Relaxed structures from a DFT study of an adlayer of CO on Al-terminated γ-TiAl(110)

They can include metastable forms and reference structures, such as a clean host or a free molecule. Learned potentials proposed many of the starting structures, and made any amorphous part.

A slab (Al48C18O18Ti36), relaxed in rev-vdW-DF2 with the first 48 atoms held:
120
Lattice="12.1905 0 0 -4.0635 11.2331 0 0 0 25" pbc="T T F"
Al 0 1.404 6
Al 4.064 1.404 6
Al 8.127 1.404 6
Al 0 4.212 6
Al 4.064 4.212 6
Al 8.127 4.212 6
Al 0 7.021 6
Al 4.064 7.021 6
Al 8.127 7.021 6
Al 0 9.829 6
Al 4.064 9.829 6
Al 8.127 9.829 6
Ti 2.032 0 7.404
Ti 6.095 0 7.404
Ti 10.159 0 7.404
Ti 2.032 2.808 7.404
Ti 6.095 2.808 7.404
Ti 10.159 2.808 7.404
Ti -2.032 5.617 7.404
Ti 2.032 5.617 7.404
Ti 6.095 5.617 7.404
Ti -2.032 8.425 7.404
Ti 2.032 8.425 7.404
Ti 6.095 8.425 7.404
Al 0 1.404 8.808
Al 4.064 1.404 8.808
Al 8.127 1.404 8.808
Al 0 4.212 8.808
Al 4.064 4.212 8.808
Al 8.127 4.212 8.808
Al 0 7.021 8.808
Al 4.064 7.021 8.808
Al 8.127 7.021 8.808
Al 0 9.829 8.808
Al 4.064 9.829 8.808
Al 8.127 9.829 8.808
Ti 2.032 0 10.212
Ti 6.095 0 10.212
Ti 10.159 0 10.212
Ti 2.032 2.808 10.212
Ti 6.095 2.808 10.212
Ti 10.159 2.808 10.212
Ti -2.032 5.617 10.212
Ti 2.032 5.617 10.212
Ti 6.095 5.617 10.212
Ti -2.032 8.425 10.212
Ti 2.032 8.425 10.212
Ti 6.095 8.425 10.212
Al -0.021 1.392 11.596
Al 4.077 1.401 11.613
Al 8.127 1.392 11.574
Al -0.009 4.218 11.621
Al 4.071 4.222 11.562
Al 8.127 4.217 11.582
Al 4.059 7.031 11.58
Al 0 9.807 11.621
Al 8.138 9.806 11.625
Al 0.005 7.022 11.65
Al 8.127 7.014 11.652
Al 4.059 9.833 11.663
Ti 2.025 2.76 13.045
Ti -1.992 11.229 12.987
Ti 6.083 2.794 13.161
Ti 10.154 2.809 13.157
Ti -1.999 5.608 13.187
Ti 2.026 5.581 13.168
Ti 6.067 5.619 13.158
Ti -2.032 8.397 13.21
Ti 2.027 8.424 13.194
Ti 6.103 8.422 13.184
Ti 1.971 11.228 13.192
Ti 6.15 11.194 13.175
Al 8.119 1.342 14.165
Al 4.066 4.163 14.174
Al 8.119 4.254 14.189
Al 4.041 7.037 14.191
Al -0.131 1.441 14.337
Al 0.039 4.197 14.366
Al 0.037 7.024 14.449
Al 8.097 6.974 14.43
Al -0.035 9.831 14.414
Al 8.169 9.779 14.405
Al 4.05 1.428 14.451
Al 4.062 9.844 14.451
C 1.925 1.598 14.629
C 9.71 2.726 15.136
C 2.297 5.181 15.116
C 5.626 5.592 15.14
C 6.118 0.126 15.179
C 10.24 0.058 15.167
C 6.451 2.939 15.154
C 10.167 5.405 15.171
C 2.203 8.215 15.166
C -2.054 8.285 15.17
C 6.039 8.394 15.172
O 1.176 1.017 15.598
O 9.502 2.699 16.315
O 6.569 2.982 16.341
O 2.439 5.021 16.308
O 5.401 5.567 16.318
O 10.274 0.105 16.367
O 6.123 0.196 16.382
C 0.128 3.716 16.406
O 10.143 5.339 16.371
O 2.274 8.146 16.375
O -2.067 8.191 16.386
O 6.018 8.383 16.38
C 3.899 1.859 16.466
C -0.155 9.981 16.495
C 8.004 6.752 16.576
C 0.114 6.87 16.603
C 8.32 9.981 16.565
C 4.074 9.903 16.692
O 0.155 3.245 17.439
O 3.559 2.135 17.518
O -0.35 10.177 17.601
O 7.846 6.49 17.666
O 0.198 6.663 17.714
O -3.67 10.183 17.661
O 4.068 9.979 17.819

A slab (Al48C18O18Ti36), relaxed in rev-vdW-DF2 with the first 48 atoms held:
120
Lattice="12.1905 0 0 -4.0635 11.2331 0 0 0 25" pbc="T T F"
Al 0 1.404 6
Al 4.064 1.404 6
Al 8.127 1.404 6
Al 0 4.212 6
Al 4.064 4.212 6
Al 8.127 4.212 6
Al 0 7.021 6
Al 4.064 7.021 6
Al 8.127 7.021 6
Al 0 9.829 6
Al 4.064 9.829 6
Al 8.127 9.829 6
Ti 2.032 0 7.404
Ti 6.095 0 7.404
Ti 10.159 0 7.404
Ti 2.032 2.808 7.404
Ti 6.095 2.808 7.404
Ti 10.159 2.808 7.404
Ti -2.032 5.617 7.404
Ti 2.032 5.617 7.404
Ti 6.095 5.617 7.404
Ti -2.032 8.425 7.404
Ti 2.032 8.425 7.404
Ti 6.095 8.425 7.404
Al 0 1.404 8.808
Al 4.064 1.404 8.808
Al 8.127 1.404 8.808
Al 0 4.212 8.808
Al 4.064 4.212 8.808
Al 8.127 4.212 8.808
Al 0 7.021 8.808
Al 4.064 7.021 8.808
Al 8.127 7.021 8.808
Al 0 9.829 8.808
Al 4.064 9.829 8.808
Al 8.127 9.829 8.808
Ti 2.032 0 10.212
Ti 6.095 0 10.212
Ti 10.159 0 10.212
Ti 2.032 2.808 10.212
Ti 6.095 2.808 10.212
Ti 10.159 2.808 10.212
Ti -2.032 5.617 10.212
Ti 2.032 5.617 10.212
Ti 6.095 5.617 10.212
Ti -2.032 8.425 10.212
Ti 2.032 8.425 10.212
Ti 6.095 8.425 10.212
Al 4.066 1.411 11.649
Al 8.119 1.41 11.574
Al 0.004 4.207 11.585
Al 8.134 4.209 11.647
Al 0.002 7.021 11.585
Al 4.065 7.011 11.585
Al 8.126 7.016 11.64
Al 0.008 9.824 11.642
Al 4.06 9.829 11.575
Al 8.125 9.835 11.583
Al 0.007 1.399 11.655
Al 4.053 4.216 11.656
Ti -2.06 8.446 13.127
Ti 2.064 0.018 13.17
Ti 6.078 0.001 13.176
Ti 10.145 0.029 13.154
Ti 2.023 2.801 13.219
Ti 6.07 2.841 13.176
Ti 10.18 2.815 13.17
Ti 2.01 5.626 13.186
Ti 6.135 5.615 13.177
Ti 10.141 5.64 13.182
Ti 2.069 8.421 13.188
Ti 6.102 8.435 13.162
Al 8.073 1.469 14.181
Al -0.008 4.209 14.197
Al 4.097 6.956 14.196
Al -0.02 7.085 14.197
Al 8.109 9.831 14.199
Al 4.084 9.85 14.183
Al 4.03 4.225 14.433
Al 8.166 4.198 14.439
Al 8.126 7.023 14.445
Al 0.017 9.8 14.406
Al -0.031 1.314 14.452
Al 4.095 1.41 14.46
C 2.062 0.117 15.143
C 9.699 0.265 15.105
C 10.407 3.038 15.14
C 6.03 5.802 15.147
C -2.178 8.645 15.099
C 1.773 2.945 15.203
C 6.139 2.856 15.154
C 1.604 5.764 15.172
C -1.745 5.852 15.168
C 2.54 8.347 15.163
C 5.899 8.679 15.171
C 2.335 11.214 15.172
O 9.432 0.385 16.275
O 10.508 3.11 16.341
O 1.391 5.839 16.347
O 2.786 8.29 16.335
O -2.218 8.695 16.305
O 2.062 0.115 16.352
O 6.179 2.864 16.364
O 1.656 2.976 16.401
O 5.97 5.842 16.356
O -1.602 5.935 16.357
O 5.796 8.759 16.358
O 2.486 11.221 16.36
C 0.154 9.592 16.488
C -0.15 1.129 16.631
C 4.121 1.41 16.633
C 8.213 4.202 16.609
C 3.936 4.431 16.55
C 8.091 7.209 16.636
O 0.409 9.376 17.572
O -0.31 0.886 17.724
O 8.289 4.298 17.734
O 3.721 4.588 17.651
O 4.147 1.423 17.766
O 8.024 7.295 17.762

A slab (Al48C18O18Ti36), relaxed in rev-vdW-DF2 with the first 48 atoms held:
120
Lattice="12.1905 0 0 -4.0635 11.2331 0 0 0 25" pbc="T T F"
Al 0 1.404 6
Al 4.064 1.404 6
Al 8.127 1.404 6
Al 0 4.212 6
Al 4.064 4.212 6
Al 8.127 4.212 6
Al 0 7.021 6
Al 4.064 7.021 6
Al 8.127 7.021 6
Al 0 9.829 6
Al 4.064 9.829 6
Al 8.127 9.829 6
Ti 2.032 0 7.404
Ti 6.095 0 7.404
Ti 10.159 0 7.404
Ti 2.032 2.808 7.404
Ti 6.095 2.808 7.404
Ti 10.159 2.808 7.404
Ti -2.032 5.617 7.404
Ti 2.032 5.617 7.404
Ti 6.095 5.617 7.404
Ti -2.032 8.425 7.404
Ti 2.032 8.425 7.404
Ti 6.095 8.425 7.404
Al 0 1.404 8.808
Al 4.064 1.404 8.808
Al 8.127 1.404 8.808
Al 0 4.212 8.808
Al 4.064 4.212 8.808
Al 8.127 4.212 8.808
Al 0 7.021 8.808
Al 4.064 7.021 8.808
Al 8.127 7.021 8.808
Al 0 9.829 8.808
Al 4.064 9.829 8.808
Al 8.127 9.829 8.808
Ti 2.032 0 10.212
Ti 6.095 0 10.212
Ti 10.159 0 10.212
Ti 2.032 2.808 10.212
Ti 6.095 2.808 10.212
Ti 10.159 2.808 10.212
Ti -2.032 5.617 10.212
Ti 2.032 5.617 10.212
Ti 6.095 5.617 10.212
Ti -2.032 8.425 10.212
Ti 2.032 8.425 10.212
Ti 6.095 8.425 10.212
Al 0.004 1.407 11.646
Al 4.06 1.402 11.578
Al 8.13 1.398 11.587
Al -0.003 4.207 11.646
Al 4.061 4.216 11.588
Al 8.131 4.212 11.577
Al 8.124 7.024 11.577
Al 0.004 9.824 11.577
Al 0 7.016 11.651
Al 4.067 7.018 11.651
Al 4.06 9.829 11.651
Al 8.128 9.83 11.651
Ti -2.031 8.422 13.141
Ti 2.051 2.809 13.183
Ti 6.096 2.806 13.163
Ti 10.14 2.801 13.182
Ti 2.014 5.62 13.17
Ti 6.104 5.625 13.176
Ti 10.157 5.618 13.179
Ti 2.053 8.408 13.188
Ti 6.073 8.436 13.187
Ti -2.028 11.226 13.18
Ti 2.024 11.22 13.176
Ti 6.113 11.223 13.171
Al 4.079 1.41 14.186
Al 8.108 1.361 14.207
Al 4.084 4.248 14.207
Al 8.114 4.201 14.186
Al 8.124 7.069 14.182
Al 0.005 9.775 14.181
Al 0.008 1.416 14.411
Al -0.008 4.192 14.411
Al 4.077 6.993 14.446
Al 4.049 9.85 14.446
Al -0.019 7.001 14.45
Al 8.147 9.839 14.451
C 10.137 0.06 15.15
C 2.053 5.543 15.149
C -2.023 8.421 15.124
C 5.717 0.027 15.176
C 2.478 2.803 15.163
C 6.103 2.806 15.21
C 9.71 2.801 15.162
C 6.479 5.588 15.175
C 9.768 5.659 15.165
C 6.137 8.384 15.17
C 1.982 8.458 15.17
C -1.637 11.181 15.165
O 2.731 2.826 16.338
O 9.455 2.776 16.337
O 9.569 5.69 16.346
O -2.02 8.421 16.329
O -1.435 11.149 16.346
O 5.539 0.034 16.356
O 10.115 0.089 16.356
O 6.108 2.806 16.394
O 2.075 5.513 16.355
O 6.659 5.582 16.355
O 6.165 8.378 16.377
O 1.951 8.464 16.378
C 0.165 1.427 16.454
C -0.164 4.165 16.453
C 4.133 6.851 16.621
C -0.052 7.039 16.648
C 8.182 9.786 16.646
C 3.992 9.986 16.622
O 0.393 1.46 17.57
O -0.391 4.122 17.569
O 4.253 6.697 17.735
O 3.873 10.134 17.737
O -0.1 6.961 17.776
O 8.229 9.854 17.775

A slab (Al48C22O22Ti36), relaxed in rev-vdW-DF2 with the first 48 atoms held:
128
Lattice="12.1905 0 0 -4.0635 11.2331 0 0 0 25" pbc="T T F"
Al 0 1.404 6
Al 4.064 1.404 6
Al 8.127 1.404 6
Al 0 4.212 6
Al 4.064 4.212 6
Al 8.127 4.212 6
Al 0 7.021 6
Al 4.064 7.021 6
Al 8.127 7.021 6
Al 0 9.829 6
Al 4.064 9.829 6
Al 8.127 9.829 6
Ti 2.032 0 7.404
Ti 6.095 0 7.404
Ti 10.159 0 7.404
Ti 2.032 2.808 7.404
Ti 6.095 2.808 7.404
Ti 10.159 2.808 7.404
Ti -2.032 5.617 7.404
Ti 2.032 5.617 7.404
Ti 6.095 5.617 7.404
Ti -2.032 8.425 7.404
Ti 2.032 8.425 7.404
Ti 6.095 8.425 7.404
Al 0 1.404 8.808
Al 4.064 1.404 8.808
Al 8.127 1.404 8.808
Al 0 4.212 8.808
Al 4.064 4.212 8.808
Al 8.127 4.212 8.808
Al 0 7.021 8.808
Al 4.064 7.021 8.808
Al 8.127 7.021 8.808
Al 0 9.829 8.808
Al 4.064 9.829 8.808
Al 8.127 9.829 8.808
Ti 2.032 0 10.212
Ti 6.095 0 10.212
Ti 10.159 0 10.212
Ti 2.032 2.808 10.212
Ti 6.095 2.808 10.212
Ti 10.159 2.808 10.212
Ti -2.032 5.617 10.212
Ti 2.032 5.617 10.212
Ti 6.095 5.617 10.212
Ti -2.032 8.425 10.212
Ti 2.032 8.425 10.212
Ti 6.095 8.425 10.212
Al -0.001 1.406 11.646
Al 4.064 1.401 11.644
Al 8.128 1.408 11.566
Al 0.002 4.217 11.646
Al 4.06 4.212 11.639
Al 8.128 4.218 11.644
Al -0.002 7.018 11.646
Al 4.062 7.017 11.644
Al 8.13 7.022 11.639
Al 0.001 9.829 11.646
Al 4.063 9.827 11.566
Al 8.127 9.833 11.644
Ti 6.088 2.817 13.128
Ti 10.163 2.825 13.139
Ti 6.095 5.619 13.137
Ti 2.028 8.413 13.139
Ti 6.103 8.42 13.129
Ti 2.032 0.002 13.152
Ti 10.161 0.006 13.153
Ti 2.034 2.809 13.154
Ti 2.042 5.616 13.154
Ti 10.149 5.622 13.153
Ti -2.034 8.429 13.154
Ti 2.029 11.232 13.153
Al 8.125 1.44 14.155
Al 4.066 9.798 14.155
Al -0.017 1.406 14.427
Al 4.082 1.39 14.424
Al -0.003 4.216 14.43
Al 4.074 4.194 14.423
Al 8.118 4.233 14.437
Al 0.003 7.021 14.43
Al 4.072 7.004 14.437
Al 8.117 7.043 14.423
Al 0.017 9.83 14.427
Al 8.109 9.846 14.424
C 2.032 0.007 15.113
C 6.49 0.006 15.136
C 9.763 0.008 15.136
C 6.224 2.723 15.094
C 10.015 2.725 15.107
C 2.039 2.814 15.114
C 2.066 5.64 15.113
C 6.095 5.623 15.092
C 10.124 5.607 15.113
C -2.039 8.434 15.114
C 2.179 8.522 15.107
C 5.964 8.524 15.094
O 2.032 0.008 16.327
O 6.681 0.01 16.319
O 9.573 0.007 16.319
O 6.282 2.691 16.303
O 9.95 2.692 16.314
O 2.042 2.808 16.329
O 2.07 5.632 16.329
O 6.095 5.624 16.311
O 10.12 5.617 16.329
O -2.042 8.441 16.329
O 2.244 8.558 16.314
O 5.905 8.559 16.303
C -0.08 1.41 16.566
C 4.147 1.383 16.569
C -0.033 4.205 16.606
C 4.113 4.182 16.627
C 0.033 7.038 16.605
C 8.078 7.061 16.627
C 0.08 9.833 16.566
C 8.043 9.86 16.568
C 8.108 4.157 16.693
C 4.083 7.086 16.693
O 4.236 1.339 17.7
O -0.168 1.371 17.698
O -0.065 4.185 17.741
O 0.066 7.062 17.741
O 0.169 9.874 17.698
O 7.954 9.907 17.7
O 4.144 4.163 17.761
O 8.106 4.156 17.827
O 4.085 7.089 17.827
O 8.046 7.083 17.761

A slab (Al48C22O22Ti36), relaxed in rev-vdW-DF2 with the first 48 atoms held:
128
Lattice="12.1905 0 0 -4.0635 11.2331 0 0 0 25" pbc="T T F"
Al 0 1.404 6
Al 4.064 1.404 6
Al 8.127 1.404 6
Al 0 4.212 6
Al 4.064 4.212 6
Al 8.127 4.212 6
Al 0 7.021 6
Al 4.064 7.021 6
Al 8.127 7.021 6
Al 0 9.829 6
Al 4.064 9.829 6
Al 8.127 9.829 6
Ti 2.032 0 7.404
Ti 6.095 0 7.404
Ti 10.159 0 7.404
Ti 2.032 2.808 7.404
Ti 6.095 2.808 7.404
Ti 10.159 2.808 7.404
Ti -2.032 5.617 7.404
Ti 2.032 5.617 7.404
Ti 6.095 5.617 7.404
Ti -2.032 8.425 7.404
Ti 2.032 8.425 7.404
Ti 6.095 8.425 7.404
Al 0 1.404 8.808
Al 4.064 1.404 8.808
Al 8.127 1.404 8.808
Al 0 4.212 8.808
Al 4.064 4.212 8.808
Al 8.127 4.212 8.808
Al 0 7.021 8.808
Al 4.064 7.021 8.808
Al 8.127 7.021 8.808
Al 0 9.829 8.808
Al 4.064 9.829 8.808
Al 8.127 9.829 8.808
Ti 2.032 0 10.212
Ti 6.095 0 10.212
Ti 10.159 0 10.212
Ti 2.032 2.808 10.212
Ti 6.095 2.808 10.212
Ti 10.159 2.808 10.212
Ti -2.032 5.617 10.212
Ti 2.032 5.617 10.212
Ti 6.095 5.617 10.212
Ti -2.032 8.425 10.212
Ti 2.032 8.425 10.212
Ti 6.095 8.425 10.212
Al -0.022 1.403 11.577
Al 4.081 1.402 11.607
Al 8.123 1.402 11.65
Al -0.002 4.219 11.616
Al 4.07 4.225 11.625
Al 8.122 4.213 11.647
Al 0.004 7.016 11.634
Al 4.07 7.02 11.649
Al 8.121 7.019 11.644
Al 0.019 9.808 11.613
Al 8.119 9.823 11.615
Al 4.058 9.821 11.65
Ti 2.061 0.022 13.027
Ti 2.072 2.791 12.969
Ti 6.063 2.806 13.149
Ti 10.164 2.829 13.136
Ti -2.032 5.621 13.148
Ti 2.025 5.602 13.137
Ti -2.019 8.423 13.109
Ti 2.028 8.414 13.146
Ti 6.056 0.001 13.159
Ti 6.1 5.617 13.161
Ti 6.108 8.43 13.185
Ti 6.078 11.205 13.152
Al -0.16 1.388 14.256
Al 8.198 9.842 14.342
Al 4.031 1.415 14.42
Al 8.108 1.396 14.419
Al 0.02 4.23 14.377
Al 4.021 4.191 14.424
Al 8.121 4.203 14.428
Al -0.003 7.025 14.421
Al 4.061 7.004 14.435
Al 8.153 7.026 14.434
Al -0.021 9.823 14.405
Al 4.047 9.815 14.438
C 1.87 1.146 14.597
C -2.024 8.5 15.045
C 6.045 0.022 15.122
C 10.248 0.052 15.129
C 6.054 2.837 15.115
C 10.226 2.796 15.107
C 1.986 5.549 15.077
C -1.979 5.581 15.113
C 6.123 5.678 15.122
C 2.002 8.428 15.107
C 6.189 8.53 15.155
O 1.118 1.729 15.557
O 6.011 0.031 16.334
O 10.319 0.072 16.334
O 6.01 2.823 16.327
O 10.293 2.782 16.314
O -1.963 5.559 16.329
O 1.974 5.606 16.3
O 6.119 5.672 16.337
O 1.989 8.443 16.323
O -2.052 8.467 16.274
O 6.226 8.561 16.363
C -3.704 10.271 16.445
C 3.745 1.411 16.454
C 8.119 1.409 16.594
C 0.207 3.934 16.552
C 3.962 4.198 16.566
C 8.141 4.231 16.627
C 4.048 6.978 16.618
C 4.061 9.832 16.611
C -0.094 9.897 16.572
C -0.005 6.998 16.659
C 8.213 7.129 16.667
O 3.312 1.44 17.513
O -3.386 10.674 17.457
O 0.419 3.685 17.637
O 8.145 1.415 17.728
O 3.84 4.088 17.694
O 4.08 9.855 17.745
O -0.207 9.967 17.702
O 8.145 4.213 17.762
O -0.022 6.993 17.794
O 4.066 7.024 17.753
O 8.205 7.132 17.801

A slab (Al48C22O22Ti36), relaxed in rev-vdW-DF2 with the first 48 atoms held:
128
Lattice="12.1905 0 0 -4.0635 11.2331 0 0 0 25" pbc="T T F"
Al 0 1.404 6
Al 4.064 1.404 6
Al 8.127 1.404 6
Al 0 4.212 6
Al 4.064 4.212 6
Al 8.127 4.212 6
Al 0 7.021 6
Al 4.064 7.021 6
Al 8.127 7.021 6
Al 0 9.829 6
Al 4.064 9.829 6
Al 8.127 9.829 6
Ti 2.032 0 7.404
Ti 6.095 0 7.404
Ti 10.159 0 7.404
Ti 2.032 2.808 7.404
Ti 6.095 2.808 7.404
Ti 10.159 2.808 7.404
Ti -2.032 5.617 7.404
Ti 2.032 5.617 7.404
Ti 6.095 5.617 7.404
Ti -2.032 8.425 7.404
Ti 2.032 8.425 7.404
Ti 6.095 8.425 7.404
Al 0 1.404 8.808
Al 4.064 1.404 8.808
Al 8.127 1.404 8.808
Al 0 4.212 8.808
Al 4.064 4.212 8.808
Al 8.127 4.212 8.808
Al 0 7.021 8.808
Al 4.064 7.021 8.808
Al 8.127 7.021 8.808
Al 0 9.829 8.808
Al 4.064 9.829 8.808
Al 8.127 9.829 8.808
Ti 2.032 0 10.212
Ti 6.095 0 10.212
Ti 10.159 0 10.212
Ti 2.032 2.808 10.212
Ti 6.095 2.808 10.212
Ti 10.159 2.808 10.212
Ti -2.032 5.617 10.212
Ti 2.032 5.617 10.212
Ti 6.095 5.617 10.212
Ti -2.032 8.425 10.212
Ti 2.032 8.425 10.212
Ti 6.095 8.425 10.212
Al 0.001 1.407 11.648
Al 4.063 1.401 11.643
Al 8.127 1.406 11.568
Al 0 4.214 11.645
Al 4.061 4.214 11.644
Al 8.129 4.214 11.644
Al -0.001 7.02 11.648
Al 4.064 7.021 11.568
Al 8.127 7.026 11.643
Al -0.003 9.828 11.641
Al 4.064 9.83 11.647
Al 8.13 9.833 11.641
Ti 10.157 0 13.14
Ti 6.078 2.818 13.132
Ti 10.162 2.82 13.146
Ti 2.029 5.61 13.146
Ti 6.113 5.613 13.132
Ti 2.034 8.43 13.14
Ti 6.096 8.436 13.14
Ti 2.031 11.227 13.14
Ti 2.035 0.003 13.157
Ti 2.046 2.809 13.154
Ti 10.145 5.621 13.154
Ti -2.035 8.427 13.157
Al 8.121 1.417 14.159
Al 4.069 7.013 14.159
Al -0.01 1.411 14.432
Al 4.079 1.391 14.431
Al 0 4.215 14.424
Al 4.074 4.213 14.437
Al 8.117 4.218 14.436
Al 0.01 7.02 14.432
Al 8.111 7.041 14.43
Al 0.016 9.822 14.414
Al 8.111 9.842 14.414
Al 4.063 9.832 14.459
C 2.04 -0.001 15.118
C 6.253 0.082 15.113
C 10.004 0.06 15.112
C 2.065 2.831 15.113
C 6.167 2.79 15.103
C 10.031 2.763 15.119
C 6.025 5.643 15.102
C 10.125 5.604 15.113
C 2.158 5.67 15.119
C -2.039 8.436 15.118
C 2.186 8.373 15.111
C 5.936 8.351 15.113
O 6.308 0.131 16.32
O 9.951 0.101 16.319
O 9.988 2.739 16.326
O 2.067 2.832 16.328
O 6.198 2.772 16.313
O 10.123 5.604 16.329
O 2.201 5.695 16.326
O 5.994 5.662 16.313
O 2.239 8.333 16.319
O 5.88 8.303 16.32
O -2.042 8.447 16.332
O -2.022 11.223 16.332
C -0.033 1.417 16.603
C 4.106 1.404 16.634
C 0 4.218 16.587
C 0.033 7.02 16.603
C 8.084 7.033 16.633
C 0.085 9.821 16.57
C 8.042 9.849 16.569
C 8.086 4.157 16.689
C 4.104 4.279 16.689
C 4.063 9.834 16.729
O -0.045 1.413 17.739
O -0.001 4.219 17.723
O 0.044 7.025 17.739
O 0.172 9.828 17.702
O 7.954 9.844 17.701
O 4.115 1.401 17.768
O 8.076 4.152 17.823
O 4.114 4.286 17.823
O 8.075 7.038 17.768
O 4.063 9.834 17.863

A slab (Al48C22O22Ti36), relaxed in rev-vdW-DF2 with the first 48 atoms held:
128
Lattice="12.1905 0 0 -4.0635 11.2331 0 0 0 25" pbc="T T F"
Al 0 1.404 6
Al 4.064 1.404 6
Al 8.127 1.404 6
Al 0 4.212 6
Al 4.064 4.212 6
Al 8.127 4.212 6
Al 0 7.021 6
Al 4.064 7.021 6
Al 8.127 7.021 6
Al 0 9.829 6
Al 4.064 9.829 6
Al 8.127 9.829 6
Ti 2.032 0 7.404
Ti 6.095 0 7.404
Ti 10.159 0 7.404
Ti 2.032 2.808 7.404
Ti 6.095 2.808 7.404
Ti 10.159 2.808 7.404
Ti -2.032 5.617 7.404
Ti 2.032 5.617 7.404
Ti 6.095 5.617 7.404
Ti -2.032 8.425 7.404
Ti 2.032 8.425 7.404
Ti 6.095 8.425 7.404
Al 0 1.404 8.808
Al 4.064 1.404 8.808
Al 8.127 1.404 8.808
Al 0 4.212 8.808
Al 4.064 4.212 8.808
Al 8.127 4.212 8.808
Al 0 7.021 8.808
Al 4.064 7.021 8.808
Al 8.127 7.021 8.808
Al 0 9.829 8.808
Al 4.064 9.829 8.808
Al 8.127 9.829 8.808
Ti 2.032 0 10.212
Ti 6.095 0 10.212
Ti 10.159 0 10.212
Ti 2.032 2.808 10.212
Ti 6.095 2.808 10.212
Ti 10.159 2.808 10.212
Ti -2.032 5.617 10.212
Ti 2.032 5.617 10.212
Ti 6.095 5.617 10.212
Ti -2.032 8.425 10.212
Ti 2.032 8.425 10.212
Ti 6.095 8.425 10.212
Al 0 1.402 11.643
Al 4.064 1.412 11.643
Al 8.127 1.406 11.571
Al 0 4.215 11.644
Al 4.063 4.215 11.642
Al 8.127 4.215 11.644
Al 0 7.023 11.571
Al 4.063 7.018 11.643
Al 8.127 7.028 11.643
Al 0 9.831 11.644
Al 4.064 9.831 11.644
Al 8.127 9.832 11.642
Ti 2.045 0.005 13.149
Ti 6.079 0.001 13.137
Ti 2.018 2.814 13.15
Ti 6.094 2.822 13.15
Ti 10.175 2.818 13.137
Ti 6.109 5.622 13.149
Ti 10.142 5.617 13.137
Ti -2.033 8.439 13.149
Ti 2.048 8.435 13.137
Ti 6.082 8.43 13.15
Ti 6.097 11.23 13.15
Ti 2.033 5.613 13.15
Al 8.127 1.41 14.162
Al 0 7.027 14.162
Al -0.007 1.395 14.427
Al 4.071 1.426 14.427
Al -0.012 4.215 14.438
Al 4.064 4.218 14.418
Al 8.139 4.223 14.438
Al 4.057 7.012 14.427
Al 8.134 7.042 14.427
Al 0.012 9.839 14.438
Al 4.051 9.831 14.438
Al 8.128 9.835 14.418
C 6.172 0.03 15.108
C 10.017 0.083 15.123
C 6.24 2.734 15.123
C 2.005 2.839 15.106
C 10.078 2.786 15.108
C -1.955 5.647 15.108
C 6.122 5.598 15.106
C 1.89 5.699 15.123
C -1.887 8.351 15.123
C 1.951 8.402 15.108
C 6.069 8.455 15.106
C -2.005 11.215 15.106
O 6.205 0.051 16.318
O 9.97 0.114 16.331
O 6.287 2.703 16.33
O 2.008 2.84 16.323
O 10.045 2.766 16.318
O 6.119 5.598 16.323
O -1.922 5.667 16.318
O 1.843 5.731 16.331
O -1.84 8.319 16.33
O 1.918 8.383 16.318
O 6.072 8.457 16.323
O -2.008 11.214 16.323
C -0.024 1.401 16.622
C 4.088 1.422 16.622
C 4.064 4.22 16.58
C 4.039 7.017 16.622
C 8.152 7.038 16.622
C 8.128 9.836 16.58
C 8.166 4.168 16.689
C -0.041 4.271 16.688
C 0.039 9.785 16.689
C 4.023 9.888 16.688
O 4.065 4.22 17.716
O 8.128 9.836 17.716
O -0.035 1.401 17.757
O 4.099 1.423 17.757
O 8.174 4.167 17.822
O -0.048 4.273 17.821
O 4.028 7.018 17.757
O 8.162 7.039 17.757
O 0.046 9.784 17.822
O 4.015 9.889 17.821
